Relaxed surfaces of Y2CoN2 (I4/mmm)

Miller indices refer to the conventional cell with roughly a = 3.5 Å, c = 11.4 Å. A slab's termination, or an adsorbate's site, needn't be the most stable one. Unless it was free, the lattice is the bulk crystal's, which may come from another functional.

A (110) slab (5 Co, 10 N and 10 Y atoms, net moment 5.5 μB), relaxed in PBEsol:
25
Lattice="4.8553 0 0 -2.4276 5.9137 0 0 0 25.0106" pbc="T T F"
Co 0 0 7.724
N 0 1.828 7.695
Y 2.428 1.803 7.716
Y 0 4.11 7.716
N 2.428 4.086 7.695
Co 2.428 0 10.044
N 2.428 1.846 10.049
N 0 4.067 10.049
Y 0 1.75 10.101
Y 2.428 4.163 10.101
Co 0 0 12.505
N 0 1.845 12.505
Y 2.428 1.759 12.505
N 2.428 4.068 12.505
Y 0 4.154 12.505
Y 0 1.75 14.91
Y 2.428 4.163 14.91
Co 2.428 0 14.966
N 2.428 1.846 14.961
N 0 4.067 14.961
Co 0 0 17.287
N 0 1.828 17.316
Y 2.428 1.803 17.295
Y 0 4.11 17.295
N 2.428 4.086 17.316

A (001) slab (2 Co, 4 N and 4 Y atoms, net moment 2.4 μB), relaxed in PBEsol:
10
Lattice="3.4332 0 0 0 3.4332 0 0 0 24.8894" pbc="T T F"
N 0 0 7.628
Y 1.717 1.717 7.751
Co 0 0 9.475
N 0 0 11.319
Y 1.717 1.717 11.258
Y 0 0 13.632
N 1.717 1.717 13.571
Co 1.717 1.717 15.415
Y 0 0 17.138
N 1.717 1.717 17.261

A (211) slab (7 Co, 14 N and 14 Y atoms, net moment 7.6 μB), relaxed in PBEsol:
35
Lattice="6.3926 0 0 -2.7658 7.1614 0 0 0 25.5039" pbc="T T F"
Y 0.687 2.947 7.763
N 2.751 3.726 8.03
Co 4.455 4.252 8.26
N -0.175 4.855 8.483
Y 1.973 5.734 8.827
Y -1.087 6.908 9.26
N 3.773 0.576 9.55
Co 5.47 1.249 9.642
N 0.79 1.947 9.808
Y 2.957 2.734 10.165
Y -0.22 4.017 10.745
N 1.916 4.852 11.008
Co 3.62 5.519 11.227
N -1.051 6.188 11.44
Y 1.093 7.004 11.8
Y 0.705 1.103 12.225
N 2.841 1.934 12.514
Co 4.549 2.58 12.752
N -0.136 3.225 12.99
Y 2 4.056 13.279
Y -1.154 5.316 13.704
N 0.99 6.133 14.064
Co 2.711 6.802 14.277
N 0.788 0.307 14.496
Y 2.925 1.143 14.759
Y -0.253 2.426 15.339
N 1.915 3.212 15.696
Co 3.627 3.91 15.862
N -1.068 4.583 15.954
Y 1.026 5.413 16.244
Y -2.034 6.587 16.677
N 2.88 0.304 17.021
Co 4.642 0.907 17.244
N -0.046 1.434 17.474
Y 2.018 2.212 17.741
